Relaxed surfaces of SbSeSc4Br4 (P2/c)

Miller indices refer to the conventional cell with roughly a = 9.9 Å, b = 7.9 Å, c = 6.8 Å, beta = 90.1°. A slab's termination, or an adsorbate's site, needn't be the most stable one. Unless it was free, the lattice is the bulk crystal's, which may come from another functional.

A (100) slab (16 Br, 4 Sb, 16 Sc and 4 Se atoms), relaxed in r2SCAN:
40
Lattice="6.8049 0 0 0 7.8587 0 0 0 31.2407" pbc="T T F"
Br 0.622 2.977 7.445
Br 4.025 4.882 7.445
Br 3.936 1.009 7.476
Br 0.533 6.849 7.476
Sc 6.175 1.109 9.063
Sc 2.773 6.75 9.063
Sc 2.899 3.044 9.168
Sc 6.301 4.815 9.168
Sb 1.703 0.963 10.676
Se 5.104 2.957 10.675
Se 1.702 4.902 10.675
Sb 5.105 6.896 10.676
Sc 0.505 3.044 12.183
Sc 3.907 4.815 12.183
Sc 4.035 1.109 12.29
Sc 0.632 6.749 12.29
Br 6.275 1.01 13.878
Br 2.78 2.978 13.901
Br 6.183 4.881 13.901
Br 2.872 6.849 13.878
Br 0.591 2.978 17.339
Br 3.993 4.881 17.339
Br 3.901 1.01 17.363
Br 0.499 6.849 17.363
Sc 6.141 1.109 18.95
Sc 2.739 6.749 18.95
Sc 2.866 3.044 19.058
Sc 6.269 4.815 19.058
Sb 1.668 0.963 20.564
Se 5.072 2.957 20.565
Se 1.67 4.902 20.565
Sb 5.071 6.896 20.564
Sc 0.473 3.044 22.073
Sc 3.875 4.815 22.073
Sc 4.001 1.109 22.178
Sc 0.598 6.75 22.178
Br 6.24 1.009 23.764
Br 2.749 2.977 23.796
Br 6.151 4.882 23.796
Br 2.838 6.849 23.764
